Relaxed structures from a DFT study of Zn on Mo's site in free-standing monolayer 2H-MoTe2

They can include metastable forms and reference structures, such as a clean host or a free molecule. Learned potentials proposed many of the starting structures, and made any amorphous part.

A slab (Mo35Te72Zn), relaxed in HSE06:
108
Lattice="21.0747 0 0 -10.5374 18.2512 0 0 0 20" pbc="T T F"
Te -0.078 2.298 8.017
Te -8.493 17.014 7.991
Te 3.571 2.061 8.141
Te -1.783 5.127 8.193
Te 1.769 5.129 8.204
Te 5.281 5.105 8.249
Te -6.945 14.115 8.191
Te -5.149 17.202 8.197
Te 7.063 2.023 8.251
Te 10.546 2.024 8.281
Te 14.033 2.01 8.287
Te 17.542 1.999 8.281
Te 8.788 5.081 8.266
Te 12.286 5.07 8.286
Te 15.787 5.067 8.276
Te -3.522 8.115 8.277
Te 0.001 8.128 8.272
Te 3.518 8.133 8.262
Te 7.029 8.132 8.279
Te 10.529 8.131 8.294
Te 14.034 8.119 8.27
Te -5.262 11.135 8.286
Te -1.746 11.146 8.27
Te 1.758 11.156 8.288
Te 5.264 11.158 8.305
Te 8.773 11.189 8.306
Te 12.271 11.176 8.292
Te -3.468 14.171 8.271
Te 0.016 14.182 8.288
Te 3.507 14.189 8.325
Te 6.98 14.208 8.3
Te -1.71 17.223 8.259
Te 1.754 17.227 8.303
Te 5.193 17.196 8.277
Te 10.492 14.291 8.381
Te 8.835 17.331 8.622
Zn 0.818 0.41 9.564
Mo 3.641 0.024 9.908
Mo 1.807 3.075 9.92
Mo 5.274 3.047 9.996
Mo -1.831 3.173 10.023
Mo -0.025 6.066 10.022
Mo 3.507 6.105 10.038
Mo -8.599 15.105 10.036
Mo -5.259 15.176 10.024
Mo -3.461 18.23 10.037
Mo 10.534 -0.001 10.077
Mo 12.292 3.036 10.075
Mo 15.778 3.038 10.065
Mo 8.79 3.054 10.053
Mo -3.509 6.076 10.052
Mo 7.034 6.096 10.053
Mo 10.529 6.089 10.068
Mo 14.042 6.101 10.065
Mo -1.759 9.129 10.061
Mo 1.765 9.122 10.064
Mo 5.264 9.116 10.074
Mo 8.767 9.149 10.08
Mo 12.301 9.141 10.073
Mo 15.79 9.108 10.066
Mo -3.492 12.15 10.064
Mo -7.019 12.173 10.067
Mo -0.006 12.153 10.077
Mo 3.499 12.154 10.095
Mo 7.004 12.184 10.1
Mo 10.531 12.18 10.1
Mo -1.734 15.212 10.065
Mo 1.744 15.201 10.095
Mo 5.258 15.204 10.131
Mo 3.501 18.245 10.095
Mo 6.837 18.235 10.089
Mo 8.607 15.157 10.195
Te -8.75 17.207 11.643
Te -0.089 1.946 11.652
Te 3.496 2.009 11.734
Te 7.01 2.029 11.809
Te 17.566 2.043 11.835
Te 1.743 5.012 11.784
Te 5.26 5.055 11.811
Te 15.798 5.072 11.841
Te -3.516 8.101 11.844
Te 0.001 8.087 11.828
Te -5.261 11.139 11.846
Te -3.501 14.193 11.832
Te 10.575 14.262 11.847
Te -5.269 17.244 11.786
Te 10.524 2.036 11.857
Te 14.04 2.033 11.874
Te -1.765 5.104 11.862
Te 8.773 5.072 11.85
Te 12.287 5.077 11.852
Te 3.505 8.091 11.856
Te 7.021 8.104 11.86
Te 10.533 8.121 11.853
Te 14.042 8.114 11.866
Te -1.757 11.137 11.867
Te 1.741 11.131 11.87
Te 5.251 11.127 11.875
Te 8.774 11.168 11.879
Te 12.298 11.166 11.866
Te -6.944 14.156 11.889
Te -0.013 14.18 11.871
Te 3.479 14.175 11.889
Te -1.755 17.234 11.863
Te 1.736 17.236 11.877
Te 6.932 14.131 11.982
Te 5.215 17.223 11.953
Te 8.548 17.157 12.009

A slab (Mo35Te72Zn, net moment 4 μB), relaxed in HSE06:
108
Lattice="21.0747 0 0 -10.5374 18.2512 0 0 0 20" pbc="T T F"
Te -1.758 5.129 8.147
Te 1.759 5.128 8.148
Te 3.527 2.023 8.231
Te 7.04 2.03 8.214
Te 10.537 2.035 8.207
Te 14.035 2.029 8.214
Te 17.548 2.023 8.233
Te 5.267 5.085 8.219
Te 8.782 5.079 8.215
Te 12.294 5.079 8.216
Te 15.809 5.085 8.219
Te -3.518 8.123 8.209
Te 0 8.115 8.233
Te 3.518 8.123 8.209
Te 7.03 8.121 8.207
Te 10.538 8.123 8.213
Te 14.045 8.121 8.207
Te -5.255 11.144 8.205
Te 5.256 11.144 8.206
Te -1.75 11.152 8.204
Te 1.751 11.151 8.204
Te 8.778 11.165 8.214
Te 12.297 11.166 8.215
Te -6.973 14.163 8.184
Te -3.493 14.184 8.22
Te 0 14.185 8.205
Te 3.493 14.183 8.219
Te 6.973 14.163 8.184
Te 10.537 14.23 8.231
Te -8.604 17.193 8.193
Te -5.176 17.214 8.166
Te -1.732 17.232 8.205
Te 1.733 17.232 8.205
Te 5.175 17.213 8.165
Te 8.606 17.195 8.193
Te 0 2.067 8.364
Mo 10.537 0.008 10
Mo 8.791 3.046 10
Mo 12.284 3.045 10
Mo 5.291 3.055 10
Mo 15.783 3.055 9.999
Mo -1.838 3.224 10
Mo 1.84 3.222 10
Mo -3.487 6.102 10
Mo 0.001 6.054 10
Mo 3.488 6.102 10
Mo 7.025 6.102 10
Mo 10.537 6.096 10
Mo 14.051 6.103 10
Mo -1.769 9.137 10
Mo 1.77 9.137 10
Mo 5.274 9.125 9.999
Mo 8.779 9.135 9.999
Mo 12.296 9.135 9.999
Mo 15.801 9.126 10
Mo -6.995 12.159 9.999
Mo -3.5 12.152 9.999
Mo 0 12.161 10
Mo 3.5 12.152 9.999
Mo 6.997 12.159 9.999
Mo 10.536 12.181 9.998
Mo -8.68 15.134 9.998
Mo 8.68 15.135 9.997
Mo -5.25 15.213 9.999
Mo -1.737 15.207 9.999
Mo 1.737 15.206 9.999
Mo 5.248 15.213 9.999
Zn 10.536 17.904 9.992
Mo -6.834 18.218 9.999
Mo -3.476 18.235 9.999
Mo 3.477 18.235 9.999
Mo 6.832 18.216 9.998
Te 0 2.068 11.637
Te 3.528 2.022 11.768
Te 7.04 2.03 11.785
Te 10.537 2.035 11.792
Te 14.035 2.029 11.785
Te 17.548 2.022 11.765
Te 5.267 5.085 11.78
Te 8.782 5.079 11.784
Te 12.294 5.079 11.784
Te 15.808 5.085 11.78
Te -3.518 8.124 11.79
Te 0.001 8.115 11.767
Te 3.519 8.123 11.791
Te 7.031 8.121 11.792
Te 10.537 8.123 11.786
Te 14.045 8.121 11.792
Te -5.256 11.145 11.793
Te 5.256 11.144 11.793
Te -1.75 11.152 11.795
Te 1.751 11.152 11.795
Te 8.778 11.166 11.783
Te 12.296 11.166 11.782
Te -6.974 14.163 11.813
Te -3.493 14.184 11.779
Te 0 14.185 11.794
Te 3.493 14.184 11.779
Te 6.974 14.164 11.813
Te 10.537 14.23 11.765
Te -8.607 17.194 11.801
Te -5.177 17.214 11.832
Te -1.733 17.232 11.794
Te 1.733 17.232 11.793
Te 5.177 17.213 11.833
Te 8.61 17.198 11.799
Te -1.758 5.13 11.853
Te 1.759 5.129 11.852

A slab (Mo35Te72Zn, net moment 4 μB), relaxed in HSE06:
108
Lattice="21.0747 0 0 -10.5374 18.2512 0 0 0 20" pbc="T T F"
Te -1.759 5.13 8.148
Te 1.76 5.129 8.148
Te 3.529 2.022 8.234
Te 7.041 2.03 8.217
Te 10.538 2.036 8.21
Te 14.034 2.03 8.216
Te 17.546 2.023 8.234
Te 5.268 5.085 8.222
Te 8.782 5.081 8.218
Te 12.293 5.081 8.218
Te 15.808 5.086 8.221
Te -3.517 8.124 8.21
Te 0.001 8.115 8.234
Te 3.519 8.124 8.211
Te 7.031 8.122 8.21
Te 10.538 8.125 8.217
Te 14.045 8.122 8.209
Te -5.255 11.145 8.208
Te 5.257 11.145 8.209
Te -1.749 11.152 8.206
Te 1.752 11.152 8.206
Te 8.779 11.167 8.22
Te 12.297 11.167 8.219
Te -6.973 14.164 8.189
Te -3.492 14.185 8.222
Te 0.001 14.185 8.207
Te 3.495 14.185 8.223
Te 6.976 14.165 8.189
Te 10.538 14.232 8.239
Te -8.611 17.198 8.208
Te -5.177 17.214 8.17
Te -1.732 17.233 8.207
Te 1.733 17.233 8.207
Te 5.178 17.214 8.169
Te 8.615 17.201 8.209
Te 0 2.079 8.351
Mo 10.538 0.009 10.002
Mo 8.791 3.047 10.003
Mo 12.284 3.047 10.002
Mo 5.292 3.055 10.002
Mo 15.783 3.056 10.001
Mo -1.838 3.221 9.998
Mo 1.839 3.22 9.999
Mo -3.487 6.103 10.001
Mo 0 6.053 10.001
Mo 3.488 6.102 10.002
Mo 7.025 6.103 10.003
Mo 10.538 6.097 10.003
Mo 14.051 6.104 10.002
Mo -1.768 9.137 10.001
Mo 1.771 9.137 10.002
Mo 5.274 9.126 10.002
Mo 8.779 9.136 10.003
Mo 12.297 9.136 10.003
Mo 15.802 9.126 10.002
Mo -6.994 12.159 10.003
Mo -3.499 12.152 10.002
Mo 0.001 12.162 10.001
Mo 3.501 12.152 10.002
Mo 6.996 12.16 10.003
Mo 10.538 12.181 10.005
Mo -8.678 15.133 10.007
Mo 8.68 15.134 10.007
Mo -5.248 15.213 10.003
Mo -1.736 15.207 10.002
Mo 1.738 15.207 10.001
Mo 5.25 15.214 10.003
Zn 10.538 17.916 10.018
Mo -6.832 18.219 10.004
Mo -3.475 18.236 10.002
Mo 3.477 18.236 10.002
Mo 6.833 18.22 10.004
Te -0.001 2.06 11.633
Te 3.526 2.023 11.769
Te 7.041 2.03 11.788
Te 10.538 2.036 11.795
Te 14.035 2.03 11.787
Te 17.548 2.025 11.769
Te 5.267 5.085 11.783
Te 8.782 5.08 11.787
Te 12.294 5.08 11.787
Te 15.809 5.086 11.782
Te -3.517 8.123 11.792
Te 0.001 8.114 11.768
Te 3.518 8.123 11.793
Te 7.03 8.122 11.796
Te 10.538 8.125 11.79
Te 14.046 8.122 11.795
Te -5.253 11.144 11.795
Te 5.256 11.145 11.796
Te -1.749 11.152 11.797
Te 1.751 11.152 11.797
Te 8.778 11.166 11.788
Te 12.299 11.166 11.788
Te -6.97 14.161 11.819
Te -3.491 14.184 11.782
Te 0.001 14.185 11.796
Te 3.493 14.184 11.781
Te 6.972 14.162 11.819
Te 10.538 14.23 11.773
Te -8.6 17.19 11.813
Te -5.174 17.214 11.836
Te -1.731 17.232 11.796
Te 1.733 17.232 11.796
Te 5.176 17.214 11.836
Te 8.603 17.193 11.812
Te -1.758 5.127 11.852
Te 1.758 5.126 11.852

A slab (Mo35Te72Zn, charge -1, net moment 1 μB), relaxed in HSE06:
108
Lattice="21.0747 0 0 -10.5374 18.2512 0 0 0 20" pbc="T T F"
Te 0.036 2.36 8.039
Te 8.503 17.036 8.013
Te 17.541 2.044 8.17
Te -1.77 5.199 8.194
Te 1.8 5.189 8.221
Te 6.939 14.096 8.212
Te 5.148 17.188 8.192
Te 7.027 2.008 8.338
Te 10.524 2.024 8.308
Te 14.018 2.021 8.259
Te 5.273 5.062 8.33
Te 8.776 5.064 8.325
Te 12.283 5.075 8.297
Te 15.799 5.101 8.262
Te -3.515 8.149 8.286
Te 3.527 8.137 8.307
Te 7.029 8.107 8.318
Te 10.54 8.117 8.324
Te 14.049 8.124 8.305
Te 0.008 8.157 8.3
Te 5.253 11.127 8.307
Te -5.25 11.151 8.326
Te -1.751 11.166 8.311
Te 1.75 11.156 8.304
Te 8.79 11.152 8.323
Te 12.315 11.159 8.332
Te -6.963 14.17 8.321
Te -0.009 14.184 8.313
Te 3.474 14.165 8.295
Te -5.218 17.201 8.328
Te -1.747 17.224 8.328
Te 1.72 17.222 8.286
Te 3.522 1.973 8.363
Te -3.498 14.188 8.353
Te 10.594 14.213 8.354
Te -8.723 17.203 8.427
Zn 20.773 0.159 9.433
Mo -1.795 3.17 9.924
Mo 6.901 18.222 9.916
Mo 15.805 3.041 10.003
Mo 1.795 3.231 10.028
Mo 0.007 6.1 10.045
Mo 8.635 15.085 10.01
Mo 5.255 15.195 10.038
Mo 10.55 -0.002 10.101
Mo 5.286 3.042 10.12
Mo 8.788 3.033 10.111
Mo 12.295 3.04 10.074
Mo -3.503 6.112 10.052
Mo 3.506 6.123 10.097
Mo 7.026 6.09 10.11
Mo 10.541 6.08 10.1
Mo 14.052 6.085 10.073
Mo -5.26 9.114 10.098
Mo -1.76 9.139 10.09
Mo 1.768 9.143 10.097
Mo 5.273 9.122 10.107
Mo 8.775 9.123 10.106
Mo 12.308 9.123 10.107
Mo -3.489 12.148 10.121
Mo 10.547 12.15 10.111
Mo -6.982 12.151 10.128
Mo 0.008 12.162 10.106
Mo 3.501 12.15 10.094
Mo 6.99 12.153 10.091
Mo -1.728 15.2 10.122
Mo 1.744 15.206 10.089
Mo -3.475 18.224 10.133
Mo 3.491 18.234 10.05
Mo -8.635 15.104 10.179
Mo -5.239 15.191 10.153
Mo -6.867 18.181 10.184
Te 0.019 1.996 11.6
Te 8.84 17.25 11.582
Te 17.606 2 11.715
Te 14.082 2.025 11.825
Te 15.825 5.044 11.823
Te -1.75 5.061 11.823
Te 10.494 14.22 11.849
Te 5.283 17.238 11.814
Te 7.034 2.024 11.903
Te 10.559 2.03 11.884
Te 3.472 2.052 11.864
Te 1.748 5.132 11.894
Te 5.258 5.079 11.887
Te 8.786 5.069 11.89
Te 12.309 5.062 11.869
Te -3.503 8.096 11.875
Te -0.001 8.107 11.856
Te 3.514 8.127 11.896
Te 7.028 8.111 11.9
Te 10.541 8.11 11.886
Te 14.059 8.092 11.883
Te -5.241 11.118 11.906
Te -1.736 11.139 11.901
Te 5.258 11.147 11.891
Te 12.301 11.149 11.897
Te 1.76 11.152 11.896
Te 8.77 11.16 11.882
Te -3.469 14.17 11.914
Te 0.024 14.185 11.9
Te 3.517 14.199 11.855
Te 6.972 14.177 11.884
Te -8.632 17.147 11.94
Te -1.711 17.23 11.91
Te 1.776 17.236 11.875
Te -6.941 14.117 11.987
Te -5.161 17.203 11.987

A slab (Mo35Te72Zn, charge -1, net moment 3 μB), relaxed in HSE06:
108
Lattice="21.0747 0 0 -10.5374 18.2512 0 0 0 20" pbc="T T F"
Te 0.065 2.273 8.082
Te 6.939 14.104 8.145
Te 8.606 17.054 8.081
Te 7.025 2.006 8.246
Te 10.536 2.024 8.223
Te 14.04 2.02 8.205
Te 17.558 2.032 8.165
Te -1.761 5.144 8.177
Te 5.276 5.067 8.239
Te 8.784 5.062 8.236
Te 12.295 5.07 8.217
Te 15.81 5.083 8.208
Te 1.79 5.174 8.166
Te -3.511 8.138 8.204
Te 0.003 8.144 8.221
Te 3.522 8.133 8.222
Te 7.032 8.106 8.225
Te 10.546 8.116 8.237
Te 14.055 8.114 8.22
Te -5.254 11.147 8.232
Te 5.253 11.131 8.226
Te 8.785 11.148 8.231
Te -1.75 11.161 8.22
Te 1.749 11.157 8.216
Te 12.316 11.165 8.243
Te -6.953 14.173 8.179
Te -0.005 14.188 8.221
Te 3.482 14.177 8.219
Te -5.23 17.195 8.198
Te -1.749 17.231 8.234
Te 1.735 17.226 8.207
Te 5.209 17.207 8.182
Te 3.501 2.004 8.284
Te -3.501 14.191 8.26
Te 10.556 14.224 8.296
Te -8.862 17.269 8.565
Zn 20.445 0.374 9.811
Mo -1.796 3.136 9.942
Mo 6.941 18.242 9.94
Mo 5.288 3.045 10.029
Mo 8.788 3.028 10.02
Mo 12.296 3.041 10.001
Mo 15.811 3.037 9.971
Mo 1.788 3.233 9.995
Mo -3.508 6.126 9.99
Mo 0.024 6.11 9.991
Mo 3.514 6.12 10.014
Mo 7.03 6.09 10.019
Mo 10.546 6.078 10.013
Mo 14.052 6.085 10
Mo -5.26 9.117 10.011
Mo -1.762 9.141 10.007
Mo 1.762 9.145 10.011
Mo 5.275 9.116 10.017
Mo 8.775 9.122 10.017
Mo 12.315 9.127 10.017
Mo -3.495 12.146 10.023
Mo 6.997 12.149 10.011
Mo 10.54 12.139 10.023
Mo -6.98 12.179 10.03
Mo 0.003 12.165 10.015
Mo 3.494 12.154 10.01
Mo 8.594 15.08 9.984
Mo -5.265 15.204 10.047
Mo -1.73 15.208 10.024
Mo 1.74 15.207 10.007
Mo 5.258 15.168 9.989
Mo -3.502 18.215 10.033
Mo 0.009 18.249 10.013
Mo 3.481 18.232 9.99
Mo -8.59 15.041 10.068
Mo -6.815 18.197 10.074
Te 17.584 2.015 11.734
Te 0.051 2.145 11.747
Te 8.72 17.136 11.733
Te -8.688 17.167 11.738
Te 7.034 2.015 11.808
Te 10.554 2.027 11.799
Te 14.067 2.021 11.769
Te 3.484 2.05 11.781
Te -1.757 5.091 11.773
Te 5.272 5.079 11.802
Te 8.79 5.065 11.799
Te 12.307 5.063 11.792
Te 15.822 5.059 11.767
Te 1.768 5.16 11.834
Te -3.505 8.115 11.801
Te -0.002 8.126 11.785
Te 3.516 8.132 11.807
Te 7.031 8.109 11.81
Te 10.547 8.111 11.794
Te 14.061 8.099 11.799
Te -5.246 11.128 11.81
Te -1.742 11.148 11.81
Te 5.253 11.139 11.801
Te 8.774 11.148 11.803
Te 1.752 11.155 11.809
Te 12.31 11.155 11.802
Te 6.947 14.136 11.846
Te -3.48 14.178 11.803
Te 0.012 14.187 11.81
Te 3.498 14.191 11.785
Te 10.505 14.218 11.752
Te -1.726 17.232 11.812
Te 1.759 17.232 11.8
Te 5.258 17.229 11.763
Te -6.93 14.133 11.919
Te -5.183 17.192 11.907

A slab (Mo35Te72Zn, charge -1, net moment 3 μB), relaxed in HSE06:
108
Lattice="21.0747 0 0 -10.5374 18.2512 0 0 0 20" pbc="T T F"
Te 3.54 2.034 8.233
Te 7.045 2.027 8.217
Te 10.543 2.034 8.211
Te 14.044 2.027 8.212
Te 17.571 2.019 8.238
Te -1.75 5.127 8.152
Te 1.763 5.146 8.151
Te 5.265 5.091 8.227
Te 8.783 5.08 8.215
Te 12.297 5.079 8.216
Te 15.815 5.079 8.223
Te -3.515 8.123 8.21
Te 0 8.124 8.233
Te 3.516 8.136 8.201
Te 7.029 8.125 8.208
Te 10.539 8.127 8.218
Te 14.047 8.121 8.205
Te -5.256 11.147 8.212
Te 5.248 11.143 8.206
Te -1.75 11.154 8.2
Te 1.746 11.155 8.202
Te 8.774 11.171 8.212
Te 12.296 11.174 8.216
Te 6.948 14.146 8.167
Te -6.962 14.168 8.168
Te -3.488 14.184 8.219
Te -0.001 14.185 8.205
Te 3.484 14.181 8.215
Te -8.616 17.214 8.207
Te -5.17 17.211 8.162
Te -1.726 17.231 8.201
Te 1.734 17.23 8.203
Te 5.174 17.207 8.167
Te 8.592 17.167 8.188
Te 10.541 14.251 8.256
Te 0.024 2.053 8.366
Mo 10.543 0.002 9.999
Mo 8.797 3.048 9.999
Mo 12.296 3.045 9.999
Mo 15.792 3.045 9.999
Mo 5.303 3.057 9.999
Mo -1.809 3.214 10
Mo 1.851 3.238 10.001
Mo -3.481 6.102 9.999
Mo -0.007 6.071 10
Mo 3.486 6.135 9.999
Mo 7.032 6.109 9.999
Mo 10.54 6.095 9.999
Mo 14.053 6.104 9.999
Mo -1.769 9.146 9.999
Mo 1.772 9.146 9.999
Mo 5.267 9.128 9.999
Mo 8.776 9.144 9.998
Mo 12.304 9.139 9.998
Mo 15.801 9.121 9.999
Mo -6.997 12.175 9.998
Mo -3.492 12.152 9.998
Mo -0.003 12.161 9.999
Mo 3.492 12.154 9.998
Mo 6.987 12.156 9.998
Mo 10.532 12.176 9.997
Mo -8.635 15.147 9.996
Mo 8.62 15.115 9.996
Mo -5.246 15.2 9.998
Mo -1.733 15.209 9.998
Mo 1.736 15.206 9.998
Mo 5.236 15.197 9.998
Zn 10.499 17.883 9.991
Mo -6.809 18.222 9.997
Mo -3.46 18.226 9.998
Mo 3.473 18.235 9.998
Mo 6.831 18.207 9.997
Te 0.024 2.059 11.638
Te 10.541 14.252 11.736
Te 3.541 2.033 11.765
Te 7.045 2.026 11.78
Te 10.543 2.034 11.786
Te 14.044 2.026 11.785
Te 17.57 2.017 11.759
Te -1.75 5.128 11.848
Te 1.764 5.147 11.849
Te 5.265 5.091 11.771
Te 8.783 5.08 11.782
Te 12.297 5.079 11.781
Te 15.815 5.079 11.775
Te -3.515 8.124 11.788
Te 0 8.124 11.766
Te 3.516 8.137 11.797
Te 7.03 8.126 11.789
Te 10.539 8.128 11.779
Te 14.047 8.121 11.792
Te -5.257 11.148 11.785
Te 5.249 11.143 11.79
Te -1.751 11.155 11.797
Te 1.746 11.156 11.795
Te 8.775 11.172 11.783
Te 12.296 11.175 11.779
Te 6.949 14.147 11.828
Te -6.964 14.169 11.827
Te -3.489 14.185 11.777
Te -0.001 14.185 11.792
Te 3.484 14.182 11.781
Te -8.62 17.217 11.783
Te -5.171 17.21 11.833
Te -1.726 17.231 11.795
Te 1.735 17.23 11.794
Te 5.175 17.207 11.828
Te 8.597 17.169 11.8

A slab (Mo35Te72Zn, charge -2), relaxed in HSE06:
108
Lattice="21.0747 0 0 -10.5374 18.2512 0 0 0 20" pbc="T T F"
Te 6.985 14.171 8.14
Te 5.23 17.214 8.141
Te 3.488 2.014 8.245
Te 7.01 2.011 8.219
Te 10.523 2.019 8.208
Te 17.531 2.073 8.207
Te -0.091 2.213 8.192
Te 1.752 5.125 8.183
Te 5.247 5.065 8.219
Te 8.763 5.059 8.227
Te 12.281 5.06 8.214
Te 15.793 5.095 8.218
Te -1.791 5.166 8.198
Te -3.516 8.147 8.196
Te -0.002 8.135 8.22
Te 3.505 8.129 8.218
Te 7.01 8.102 8.208
Te 10.523 8.104 8.214
Te 14.047 8.109 8.224
Te -5.239 11.132 8.195
Te 5.245 11.141 8.197
Te 12.309 11.129 8.217
Te -1.744 11.16 8.216
Te 1.75 11.16 8.2
Te -6.959 14.117 8.197
Te 10.562 14.144 8.206
Te -3.493 14.181 8.219
Te 0.003 14.186 8.2
Te -8.665 17.066 8.191
Te -5.222 17.206 8.183
Te -1.745 17.222 8.218
Te 1.734 17.222 8.197
Te 14.039 2.001 8.252
Te 8.752 11.156 8.251
Te 3.523 14.201 8.262
Te 8.903 17.305 8.649
Mo 17.307 0.059 10.001
Zn 0.933 0.537 10.005
Mo 5.263 3.038 10.003
Mo 8.77 3.019 10.002
Mo 12.258 3.035 10.001
Mo 15.803 3.071 10.001
Mo 1.77 3.182 10.003
Mo 19.2 3.201 10.002
Mo -0.001 6.113 10.002
Mo 3.495 6.113 10.002
Mo 7 6.085 10.002
Mo 10.529 6.078 10.001
Mo 14.032 6.08 10.001
Mo -3.532 6.165 10.002
Mo -5.253 9.134 10.001
Mo -1.766 9.14 10.002
Mo 5.269 9.133 10.001
Mo 8.758 9.096 10.001
Mo 12.281 9.111 10.001
Mo 1.75 9.155 10.002
Mo -6.965 12.109 10.001
Mo 3.503 12.127 10.001
Mo 10.561 12.149 10
Mo -3.504 12.152 10.001
Mo 0.014 12.175 10.001
Mo 6.936 12.196 10
Mo 8.705 14.957 9.999
Mo 12.372 15.027 10.001
Mo -5.244 15.194 10.002
Mo -1.734 15.189 10.001
Mo 1.717 15.221 10.001
Mo 5.335 15.247 10
Mo -6.896 18.193 10.002
Mo -3.496 18.221 10.002
Mo 0.007 18.247 10.001
Mo 3.494 18.159 10
Te 8.902 17.308 11.351
Te 14.038 2 11.75
Te 8.752 11.156 11.749
Te 3.523 14.201 11.739
Te 3.489 2.014 11.761
Te 7.011 2.011 11.785
Te 10.523 2.019 11.794
Te 17.53 2.073 11.796
Te -0.091 2.215 11.815
Te 1.752 5.126 11.822
Te 5.247 5.066 11.786
Te 8.764 5.059 11.776
Te 12.281 5.06 11.788
Te 15.793 5.095 11.785
Te -1.792 5.166 11.807
Te -3.516 8.147 11.807
Te -0.003 8.136 11.785
Te 3.506 8.13 11.786
Te 7.011 8.103 11.794
Te 10.523 8.104 11.788
Te 14.046 8.109 11.778
Te -5.24 11.132 11.807
Te 5.245 11.142 11.804
Te 12.309 11.129 11.784
Te -1.744 11.161 11.787
Te 1.75 11.161 11.803
Te -6.959 14.116 11.805
Te 10.56 14.144 11.794
Te -3.493 14.181 11.784
Te 0.003 14.187 11.803
Te -8.665 17.064 11.813
Te -5.222 17.206 11.822
Te -1.744 17.222 11.785
Te 1.735 17.222 11.804
Te 6.986 14.172 11.86
Te 5.229 17.214 11.859

A slab (Mo35Te72Zn, charge -2, net moment 2 μB), relaxed in HSE06:
108
Lattice="21.0747 0 0 -10.5374 18.2512 0 0 0 20" pbc="T T F"
Te -8.41 17.03 7.966
Te -6.874 14.071 8.21
Te -5.095 17.188 8.243
Te 3.501 2.081 8.319
Te 0.006 2.263 8.31
Te 1.766 5.205 8.318
Te 6.906 14.126 8.317
Te 7.054 2.03 8.359
Te 10.564 2.031 8.403
Te 14.071 2.022 8.431
Te 5.271 5.109 8.369
Te 8.794 5.076 8.39
Te 12.313 5.067 8.412
Te 15.826 5.065 8.432
Te -1.765 5.163 8.371
Te -3.505 8.132 8.399
Te 7.028 8.122 8.379
Te 10.546 8.116 8.394
Te 14.065 8.103 8.395
Te 0.001 8.156 8.408
Te 3.514 8.156 8.378
Te -5.228 11.12 8.377
Te 5.237 11.143 8.388
Te 12.311 11.15 8.358
Te -1.732 11.154 8.386
Te 1.749 11.166 8.391
Te 8.757 11.157 8.368
Te -3.436 14.163 8.357
Te 0.02 14.188 8.392
Te 3.479 14.187 8.414
Te 10.492 14.245 8.374
Te 8.602 17.127 8.366
Te -1.698 17.232 8.371
Te 1.75 17.233 8.407
Te 5.191 17.207 8.39
Te 17.604 2.012 8.467
Zn -10.296 18.152 9.367
Mo -8.55 15.093 9.981
Mo -6.852 18.185 9.965
Mo 5.288 3.057 10.114
Mo 1.799 3.258 10.126
Mo -6.981 12.17 10.133
Mo 10.541 12.153 10.119
Mo -5.229 15.178 10.084
Mo -3.47 18.226 10.134
Mo 10.543 0.001 10.19
Mo 8.792 3.041 10.166
Mo 12.304 3.042 10.201
Mo 15.814 3.042 10.219
Mo -1.758 3.224 10.205
Mo -3.497 6.139 10.203
Mo 0.01 6.131 10.181
Mo 3.51 6.145 10.162
Mo 7.031 6.1 10.164
Mo 10.546 6.088 10.18
Mo 14.059 6.095 10.198
Mo -5.261 9.125 10.186
Mo 5.27 9.127 10.175
Mo 8.775 9.138 10.165
Mo 12.315 9.137 10.166
Mo -1.76 9.157 10.193
Mo 1.768 9.159 10.186
Mo -3.483 12.157 10.165
Mo 0.003 12.17 10.189
Mo 3.489 12.155 10.19
Mo 6.981 12.155 10.168
Mo 8.561 15.076 10.157
Mo -1.726 15.211 10.167
Mo 1.735 15.209 10.2
Mo 5.237 15.173 10.197
Mo 3.475 18.229 10.212
Mo 6.876 18.185 10.214
Te -8.962 17.319 11.514
Te 3.496 1.964 11.808
Te 0.03 2.155 11.841
Te 10.593 14.279 11.786
Te 7.006 2.017 11.917
Te 5.262 5.059 11.922
Te 10.544 8.134 11.947
Te -5.262 11.169 11.949
Te 8.796 11.182 11.932
Te 12.302 11.193 11.921
Te -6.978 14.21 11.927
Te -3.51 14.205 11.922
Te 8.671 17.127 11.936
Te -5.277 17.215 11.883
Te 10.53 2.035 11.972
Te 14.057 2.022 11.992
Te 17.615 2.014 11.965
Te 8.777 5.071 11.952
Te 12.296 5.079 11.977
Te 15.823 5.083 11.982
Te -1.75 5.174 12.022
Te 1.786 5.154 11.996
Te 0.009 8.149 11.968
Te 3.524 8.135 11.97
Te 7.035 8.116 11.957
Te 14.048 8.129 11.974
Te -3.513 8.151 11.991
Te 5.257 11.138 11.969
Te -1.755 11.173 11.981
Te 1.748 11.161 11.987
Te 6.951 14.125 12.034
Te -0.013 14.194 11.981
Te 3.482 14.177 11.981
Te -1.762 17.237 11.959
Te 1.728 17.231 11.998
Te 5.197 17.194 12.028
